Relaxed crystal structures

Zr6Mo12O47Se (Cm), relaxed in r2SCAN+rVV10:
{"group": "Cm", "cell": {"a": 10.155, "b": 17.58, "c": 11.576, "beta": 90.3}, "sites": [["Zr", "2a", 0, 0, 0], ["Zr", "2a", 0.0044, 0, 0.4302], ["Zr", "4b", 0.0013, 0.3326, 0.9528], ["Zr", "4b", 0.0081, 0.3311, 0.4716], ["Mo", "2a", 0.3298, 0, 0.6035], ["Mo", "2a", 0.3498, 0, 0.1188], ["Mo", "2a", 0.6598, 0, 0.308], ["Mo", "2a", 0.6823, 0, 0.8166], ["Mo", "4b", 0.1581, 0.1606, 0.8181], ["Mo", "4b", 0.179, 0.1716, 0.3061], ["Mo", "4b", 0.3309, 0.3272, 0.1199], ["Mo", "4b", 0.3469, 0.3398, 0.6111], ["O", "2a", 0.1736, 0, 0.5331], ["O", "2a", 0.1762, 0, 0.0937], ["O", "2a", 0.3723, 0, 0.2649], ["O", "2a", 0.6333, 0, 0.1624], ["O", "2a", 0.7112, 0, 0.6718], ["O", "2a", 0.8328, 0, 0.8969], ["O", "2a", 0.834, 0, 0.3301], ["O", "4b", 0.0759, 0.0888, 0.902], ["O", "4b", 0.0823, 0.2464, 0.3678], ["O", "4b", 0.0827, 0.25, 0.8474], ["O", "4b", 0.0881, 0.4173, 0.8524], ["O", "4b", 0.0927, 0.0847, 0.3308], ["O", "4b", 0.0946, 0.4154, 0.3711], ["O", "4b", 0.1431, 0.1465, 0.6731], ["O", "4b", 0.1729, 0.3341, 0.0524], ["O", "4b", 0.1763, 0.3317, 0.5742], ["O", "4b", 0.1911, 0.1817, 0.1602], ["O", "4b", 0.3145, 0.3133, 0.2651], ["O", "4b", 0.3282, 0.1737, 0.857], ["O", "4b", 0.3384, 0.1638, 0.3708], ["O", "4b", 0.3584, 0.3552, 0.7558], ["O", "4b", 0.4141, 0.4159, 0.1023], ["O", "4b", 0.4164, 0.0847, 0.0567], ["O", "4b", 0.4207, 0.4155, 0.5308], ["O", "4b", 0.4223, 0.2505, 0.5771], ["O", "4b", 0.4229, 0.0821, 0.5691], ["O", "4b", 0.4299, 0.2536, 0.0587], ["Se", "2a", 0.3083, 0, 0.7983]]}

YMnZr5Mo11O48 (Cm), relaxed in r2SCAN+rVV10:
{"group": "Cm", "cell": {"a": 10.132, "b": 17.67, "c": 11.205, "beta": 90.75}, "sites": [["Zr", "2a", 0, 0, 0], ["Y", "2a", -0.0131, 0, 0.4272], ["Zr", "4b", -0.0059, 0.3339, 0.9499], ["Zr", "4b", -0.0005, 0.33, 0.4811], ["Mn", "2a", 0.3256, 0, 0.6129], ["Mo", "2a", 0.3475, 0, 0.124], ["Mo", "2a", 0.6342, 0, 0.307], ["Mo", "2a", 0.6759, 0, 0.8144], ["Mo", "4b", 0.1533, 0.1598, 0.8113], ["Mo", "4b", 0.1742, 0.1754, 0.3076], ["Mo", "4b", 0.3232, 0.3273, 0.12], ["Mo", "4b", 0.3324, 0.3366, 0.6238], ["O", "2a", 0.1952, 0, 0.5321], ["O", "2a", 0.1723, 0, 0.1037], ["O", "2a", 0.3707, 0, 0.2758], ["O", "2a", 0.5959, 0, 0.1565], ["O", "2a", 0.7083, 0, 0.6658], ["O", "2a", 0.8265, 0, 0.899], ["O", "2a", 0.8073, 0, 0.3149], ["O", "4b", 0.088, 0.0821, 0.8946], ["O", "4b", 0.082, 0.2483, 0.3837], ["O", "4b", 0.0856, 0.2496, 0.8515], ["O", "4b", 0.0776, 0.4185, 0.846], ["O", "4b", 0.0883, 0.0903, 0.3245], ["O", "4b", 0.0834, 0.4152, 0.3813], ["O", "4b", 0.1298, 0.1467, 0.662], ["O", "4b", 0.1609, 0.3414, 0.0594], ["O", "4b", 0.1567, 0.3334, 0.5996], ["O", "4b", 0.181, 0.1924, 0.1576], ["O", "4b", 0.3173, 0.3133, 0.2707], ["O", "4b", 0.3274, 0.1651, 0.8379], ["O", "4b", 0.3352, 0.1611, 0.3713], ["O", "4b", 0.3613, 0.354, 0.772], ["O", "4b", 0.414, 0.4127, 0.0978], ["O", "4b", 0.3996, 0.0861, 0.0541], ["O", "4b", 0.4017, 0.4076, 0.5344], ["O", "4b", 0.3975, 0.2448, 0.5869], ["O", "4b", 0.412, 0.0745, 0.5862], ["O", "4b", 0.4123, 0.2526, 0.0497], ["O", "2a", 0.2882, 0, 0.7481]]}

Zr6Mo12O47Te (Cm), relaxed in r2SCAN+rVV10:
{"group": "Cm", "cell": {"a": 10.166, "b": 17.631, "c": 11.809, "beta": 90.67}, "sites": [["Zr", "2a", 0, 0, 0], ["Zr", "2a", 0.0076, 0, 0.4316], ["Zr", "4b", 0.0016, 0.3322, 0.9615], ["Zr", "4b", 0.0135, 0.3305, 0.4668], ["Mo", "2a", 0.3394, 0, 0.5933], ["Mo", "2a", 0.3495, 0, 0.1211], ["Mo", "2a", 0.6632, 0, 0.308], ["Mo", "2a", 0.6801, 0, 0.8239], ["Mo", "4b", 0.1575, 0.1626, 0.8257], ["Mo", "4b", 0.181, 0.1705, 0.3066], ["Mo", "4b", 0.3335, 0.3282, 0.1229], ["Mo", "4b", 0.3531, 0.3389, 0.6072], ["O", "2a", 0.1812, 0, 0.527], ["O", "2a", 0.1767, 0, 0.0917], ["O", "2a", 0.3692, 0, 0.2646], ["O", "2a", 0.6379, 0, 0.1651], ["O", "2a", 0.7017, 0, 0.6813], ["O", "2a", 0.8355, 0, 0.8955], ["O", "2a", 0.837, 0, 0.3336], ["O", "4b", 0.073, 0.0899, 0.9044], ["O", "4b", 0.0857, 0.2467, 0.3632], ["O", "4b", 0.081, 0.251, 0.8564], ["O", "4b", 0.091, 0.4166, 0.8643], ["O", "4b", 0.0934, 0.0846, 0.3328], ["O", "4b", 0.096, 0.4157, 0.3679], ["O", "4b", 0.1444, 0.1514, 0.6828], ["O", "4b", 0.1738, 0.3324, 0.0589], ["O", "4b", 0.184, 0.3314, 0.5652], ["O", "4b", 0.1945, 0.1792, 0.1636], ["O", "4b", 0.32, 0.316, 0.2655], ["O", "4b", 0.3267, 0.1756, 0.8689], ["O", "4b", 0.3403, 0.1645, 0.371], ["O", "4b", 0.3592, 0.3517, 0.7497], ["O", "4b", 0.4143, 0.417, 0.1014], ["O", "4b", 0.4183, 0.0844, 0.0622], ["O", "4b", 0.4274, 0.4166, 0.5339], ["O", "4b", 0.4306, 0.2509, 0.5715], ["O", "4b", 0.4307, 0.0828, 0.562], ["O", "4b", 0.4323, 0.2542, 0.065], ["Te", "2a", 0.3137, 0, 0.8003]]}

PdZr5Mo12O48 (P-3), relaxed in r2SCAN+rVV10:
{"group": "P-3", "cell": {"a": 10.067, "c": 11.233}, "sites": [["Pd", "1a", 0, 0, 0], ["Zr", "1b", 0, 0, 0.5], ["Zr", "2d", "1/3", "2/3", 0.0345], ["Zr", "2d", "1/3", "2/3", 0.4717], ["Mo", "6g", 0.3336, 0.0184, 0.1494], ["Mo", "6g", 0.0159, 0.3417, 0.6578], ["O", "6g", 0.152, -0.0105, 0.1014], ["O", "6g", 0.3542, 0.0547, 0.2987], ["O", "6g", 0.1603, 0.4895, 0.1315], ["O", "6g", 0.4959, 0.1614, 0.0702], ["O", "6g", 0.1732, 0.0114, 0.6069], ["O", "6g", 0.048, 0.3597, 0.8078], ["O", "6g", 0.498, 0.1617, 0.6338], ["O", "6g", 0.1611, 0.5008, 0.5763]]}

Zr4NbMo12SbO48 (P31m), relaxed in r2SCAN+rVV10:
{"group": "P31m", "cell": {"a": 10.084, "c": 11.297}, "sites": [["Zr", "2b", "1/3", "2/3", 0], ["Zr", "2b", "1/3", "2/3", 0.4658], ["Nb", "1a", 0, 0, 0.5172], ["Mo", "3c", 0.3083, 0, 0.1273], ["Mo", "3c", 0.3466, 0, 0.635], ["Mo", "3c", 0.6252, 0, 0.8105], ["Mo", "3c", 0.6864, 0, 0.3279], ["Sb", "1a", 0, 0, 0.9233], ["O", "3c", 0.1661, 0, 0.032], ["O", "3c", 0.1662, 0, 0.6034], ["O", "3c", 0.2682, 0, 0.2741], ["O", "3c", 0.3472, 0, 0.7857], ["O", "3c", 0.5684, 0, 0.6634], ["O", "3c", 0.7181, 0, 0.1798], ["O", "3c", 0.796, 0, 0.805], ["O", "3c", 0.8375, 0, 0.4133], ["O", "6d", 0.1625, 0.6663, 0.3602], ["O", "6d", 0.1636, 0.4919, 0.101], ["O", "6d", 0.1678, 0.6606, 0.8896], ["O", "6d", 0.1796, 0.4818, 0.5684]]}

Zr4NbMo12SbO48 (P3), relaxed in r2SCAN+rVV10:
{"group": "P3", "cell": {"a": 10.144, "c": 11.156}, "sites": [["Nb", "1b", "1/3", "2/3", -0.0041], ["Zr", "1c", "2/3", "1/3", 0.0002], ["Zr", "1b", "1/3", "2/3", 0.4643], ["Zr", "1c", "2/3", "1/3", 0.4658], ["Zr", "1a", 0, 0, 0.5164], ["Sb", "1a", 0, 0, 0.9264], ["Mo", "3d", 0.3099, -0.0069, 0.126], ["Mo", "3d", 0.3479, -0.0005, 0.6375], ["Mo", "3d", 0.6228, -0.0018, 0.8153], ["Mo", "3d", 0.6811, 0.0003, 0.3266], ["O", "3d", 0.1673, -0.0016, 0.0363], ["O", "3d", 0.1738, 0.0006, 0.6175], ["O", "3d", 0.2738, -0.0062, 0.2747], ["O", "3d", 0.3682, -0.0025, 0.7907], ["O", "3d", 0.5883, -0.0018, 0.6634], ["O", "3d", 0.7165, -0.0001, 0.1771], ["O", "3d", 0.7898, -0.0067, 0.8241], ["O", "3d", 0.8288, 0.001, 0.4148], ["O", "3d", 0.1617, 0.6609, 0.3574], ["O", "3d", 0.6646, 0.1642, 0.3572], ["O", "3d", 0.1739, 0.5007, 0.0964], ["O", "3d", 0.4922, 0.1557, 0.0986], ["O", "3d", 0.1744, 0.6585, 0.8947], ["O", "3d", 0.664, 0.1713, 0.8883], ["O", "3d", 0.1748, 0.4865, 0.5675], ["O", "3d", 0.4873, 0.1744, 0.5688]]}

Zr4VMo12SbO48 (P3), relaxed in r2SCAN+rVV10:
{"group": "P3", "cell": {"a": 10.094, "c": 11.086}, "sites": [["V", "1b", "1/3", "2/3", -0.0138], ["Zr", "1c", "2/3", "1/3", 0.0067], ["Zr", "1b", "1/3", "2/3", 0.4611], ["Zr", "1c", "2/3", "1/3", 0.467], ["Zr", "1a", 0, 0, 0.517], ["Sb", "1a", 0, 0, 0.9283], ["Mo", "3d", 0.3088, -0.0179, 0.1233], ["Mo", "3d", 0.3472, -0.0019, 0.6399], ["Mo", "3d", 0.6161, -0.004, 0.8182], ["Mo", "3d", 0.682, 0.0011, 0.3244], ["O", "3d", 0.1666, -0.0056, 0.0356], ["O", "3d", 0.1728, 0.0001, 0.6219], ["O", "3d", 0.2709, -0.0215, 0.2734], ["O", "3d", 0.3692, -0.0065, 0.7944], ["O", "3d", 0.5871, -0.0033, 0.6643], ["O", "3d", 0.7183, 0.0042, 0.174], ["O", "3d", 0.781, -0.0133, 0.8292], ["O", "3d", 0.8308, 0.004, 0.4145], ["O", "3d", 0.1594, 0.6568, 0.3552], ["O", "3d", 0.6674, 0.1664, 0.3566], ["O", "3d", 0.184, 0.5078, 0.0903], ["O", "3d", 0.493, 0.1482, 0.0989], ["O", "3d", 0.1807, 0.6559, 0.8984], ["O", "3d", 0.6644, 0.1727, 0.889], ["O", "3d", 0.1753, 0.4854, 0.5669], ["O", "3d", 0.4862, 0.1742, 0.5709]]}

Zr5Mo11TcSbO48 (Cm), relaxed in r2SCAN+rVV10:
{"group": "Cm", "cell": {"a": 10.17, "b": 17.617, "c": 11.205, "beta": 90.15}, "sites": [["Sb", "2a", 0.0003, 0, 0.9267], ["Zr", "2a", 0.0108, 0, 0.5187], ["Zr", "4b", -0.0007, 0.3332, -0.0006], ["Zr", "4b", -0.0034, 0.3282, 0.4736], ["Mo", "2a", 0.3116, 0, 0.1287], ["Mo", "4b", 0.8456, 0.1554, 0.1271], ["Mo", "2a", 0.3561, 0, 0.6387], ["Mo", "4b", 0.8233, 0.1716, 0.6378], ["Mo", "2a", 0.6287, 0, 0.8152], ["Mo", "4b", 0.6863, 0.3125, 0.8116], ["Tc", "2a", 0.6769, 0, 0.3293], ["Mo", "4b", 0.6611, 0.3396, 0.3279], ["O", "2a", 0.1668, 0, 0.0378], ["O", "4b", 0.9155, 0.0824, 0.0353], ["O", "2a", 0.1801, 0, 0.6099], ["O", "4b", 0.9096, 0.085, 0.6075], ["O", "2a", 0.2748, 0, 0.2771], ["O", "4b", 0.8631, 0.1349, 0.2751], ["O", "2a", 0.3608, 0, 0.7908], ["O", "4b", 0.8181, 0.1743, 0.7897], ["O", "2a", 0.5799, 0, 0.665], ["O", "4b", 0.7135, 0.2861, 0.6629], ["O", "2a", 0.7108, 0, 0.1825], ["O", "4b", 0.6438, 0.3561, 0.1791], ["O", "2a", 0.7987, 0, 0.817], ["O", "4b", 0.6011, 0.3971, 0.8083], ["O", "2a", 0.819, 0, 0.4125], ["O", "4b", 0.5842, 0.4136, 0.4123], ["O", "4b", 0.8331, 0.3318, 0.361], ["O", "4b", 0.5822, 0.0789, 0.36], ["O", "4b", 0.5905, 0.2488, 0.3602], ["O", "4b", 0.9183, 0.2462, 0.1016], ["O", "4b", 0.4121, 0.0815, 0.1014], ["O", "4b", 0.6733, 0.164, 0.1001], ["O", "4b", 0.8368, 0.33, 0.8904], ["O", "4b", 0.5779, 0.0839, 0.8916], ["O", "4b", 0.5843, 0.2462, 0.8893], ["O", "4b", 0.9366, 0.2402, 0.5721], ["O", "4b", 0.401, 0.0891, 0.5707], ["O", "4b", 0.6668, 0.1519, 0.5683]]}

Zr5TiMo12O47Se (Cm), relaxed in r2SCAN+rVV10:
{"group": "Cm", "cell": {"a": 10.078, "b": 17.461, "c": 11.621, "beta": 90.26}, "sites": [["Zr", "2a", 0, 0, 0], ["Ti", "2a", 0.005, 0, 0.4342], ["Zr", "4b", 0.0018, 0.3326, 0.9493], ["Zr", "4b", 0.0088, 0.331, 0.4703], ["Mo", "2a", 0.3226, 0, 0.6003], ["Mo", "2a", 0.3514, 0, 0.118], ["Mo", "2a", 0.6717, 0, 0.3119], ["Mo", "2a", 0.6839, 0, 0.8125], ["Mo", "4b", 0.157, 0.1598, 0.8143], ["Mo", "4b", 0.1747, 0.1663, 0.3099], ["Mo", "4b", 0.3316, 0.3268, 0.1187], ["Mo", "4b", 0.3513, 0.3436, 0.6071], ["O", "2a", 0.164, 0, 0.5315], ["O", "2a", 0.1768, 0, 0.0925], ["O", "2a", 0.3745, 0, 0.2633], ["O", "2a", 0.6479, 0, 0.1668], ["O", "2a", 0.7161, 0, 0.6684], ["O", "2a", 0.8319, 0, 0.897], ["O", "2a", 0.8471, 0, 0.338], ["O", "4b", 0.0748, 0.0891, 0.901], ["O", "4b", 0.08, 0.2438, 0.3686], ["O", "4b", 0.0812, 0.2499, 0.8424], ["O", "4b", 0.0877, 0.4171, 0.8471], ["O", "4b", 0.0886, 0.0791, 0.34], ["O", "4b", 0.1006, 0.4153, 0.3721], ["O", "4b", 0.1423, 0.1448, 0.6697], ["O", "4b", 0.1743, 0.3327, 0.0481], ["O", "4b", 0.1792, 0.3341, 0.5716], ["O", "4b", 0.1842, 0.1743, 0.1642], ["O", "4b", 0.3118, 0.3117, 0.2626], ["O", "4b", 0.3278, 0.1739, 0.8542], ["O", "4b", 0.3377, 0.1617, 0.3705], ["O", "4b", 0.3619, 0.3587, 0.7515], ["O", "4b", 0.4155, 0.4161, 0.1034], ["O", "4b", 0.4204, 0.0844, 0.0551], ["O", "4b", 0.4256, 0.4201, 0.5267], ["O", "4b", 0.4251, 0.2529, 0.5747], ["O", "4b", 0.4178, 0.0821, 0.566], ["O", "4b", 0.4305, 0.2525, 0.0575], ["Se", "2a", 0.306, 0, 0.7951]]}

TiO2 (P42/mnm), relaxed in r2SCAN+rVV10:
{"group": "P4_2/mnm", "cell": {"a": 4.584, "c": 2.951}, "sites": [["Ti", "2a", 0, 0, 0], ["O", "4f", 0.3043, 0.3043, 0]]}

Zr5TiMo12O47Se (P1), relaxed in r2SCAN+rVV10:
{"group": "P1", "cell": {"a": 10.081, "b": 10.072, "c": 11.623, "alpha": 90.14, "beta": 90.29, "gamma": 60.01}, "sites": [["Zr", "1a", 0, 0, 0], ["Zr", "1a", 0.004, -0.0007, 0.4327], ["Zr", "1a", 0.6693, 0.6645, 0.9468], ["Zr", "1a", 0.3335, 0.3347, 0.9632], ["Ti", "1a", 0.6762, 0.6621, 0.4781], ["Zr", "1a", 0.3391, 0.3369, 0.4668], ["Mo", "1a", 0.3379, 0.9924, 0.6013], ["Mo", "1a", 0.3523, -0.0062, 0.1222], ["Mo", "1a", 0.6613, 0.9873, 0.3136], ["Mo", "1a", 0.6801, 0.0032, 0.8163], ["Mo", "1a", 1.0012, 0.3193, 0.8173], ["Mo", "1a", 0.3178, 0.6762, 0.8176], ["Mo", "1a", -0.0056, 0.354, 0.3124], ["Mo", "1a", 0.3605, 0.6583, 0.3122], ["Mo", "1a", -0.0022, 0.6574, 0.1234], ["Mo", "1a", 0.6609, 0.3477, 0.1234], ["Mo", "1a", 0.0002, 0.6768, 0.6088], ["Mo", "1a", 0.6845, 0.3282, 0.6086], ["O", "1a", 0.1792, 0.993, 0.5333], ["O", "1a", 0.1743, 0.0011, 0.0962], ["O", "1a", 0.3811, -0.0201, 0.2676], ["O", "1a", 0.6425, 0.975, 0.1686], ["O", "1a", 0.703, 0.0121, 0.672], ["O", "1a", 0.8347, -0.0021, 0.8955], ["O", "1a", 0.8341, 0.9931, 0.3351], ["O", "1a", 0.9855, 0.1774, 0.9006], ["O", "1a", 0.1656, 0.8229, 0.902], ["O", "1a", 0.8282, 0.5036, 0.3834], ["O", "1a", 0.3336, 0.5056, 0.3629], ["O", "1a", 0.8349, 0.5001, 0.8421], ["O", "1a", 0.3318, 0.4984, 0.8549], ["O", "1a", 0.6707, 0.8343, 0.8463], ["O", "1a", 0.5048, 0.1667, 0.8615], ["O", "1a", 0.0005, 0.1761, 0.3365], ["O", "1a", 0.1822, 0.83, 0.3358], ["O", "1a", 0.6758, 0.8236, 0.3856], ["O", "1a", 0.509, 0.1657, 0.3654], ["O", "1a", 1.0059, 0.2908, 0.6725], ["O", "1a", 0.2855, 0.7002, 0.6732], ["O", "1a", 0.8387, 0.6697, 0.0463], ["O", "1a", 0.5043, 0.3333, 0.0655], ["O", "1a", 0.8331, 0.6652, 0.5738], ["O", "1a", 0.5054, 0.3441, 0.5682], ["O", "1a", -0.0157, 0.3781, 0.1669], ["O", "1a", 0.3877, 0.645, 0.167], ["O", "1a", -0.0173, 0.6364, 0.2679], ["O", "1a", 0.6397, 0.381, 0.2683], ["O", "1a", 0.1568, 0.3453, 0.8646], ["O", "1a", 0.5032, 0.6503, 0.8506], ["O", "1a", 0.171, 0.3313, 0.3653], ["O", "1a", 0.5108, 0.6699, 0.3856], ["O", "1a", 1.0001, 0.7031, 0.7533], ["O", "1a", 0.7076, 0.299, 0.7531], ["O", "1a", 0.9987, 0.8325, 0.1045], ["O", "1a", 0.8299, 0.1665, 0.104], ["O", "1a", 0.3323, 0.1692, 0.0687], ["O", "1a", 0.4989, 0.8308, 0.0488], ["O", "1a", -0.0009, 0.8318, 0.5331], ["O", "1a", 0.8371, 0.1725, 0.5328], ["O", "1a", 0.1652, 0.4982, 0.5704], ["O", "1a", 0.6743, 0.507, 0.576], ["O", "1a", 0.3489, 0.157, 0.5624], ["O", "1a", 0.514, 0.8243, 0.5717], ["O", "1a", 0.1755, 0.506, 0.0703], ["O", "1a", 0.6844, 0.4907, 0.0513], ["Se", "1a", 0.3106, 1.0003, 0.7951]]}
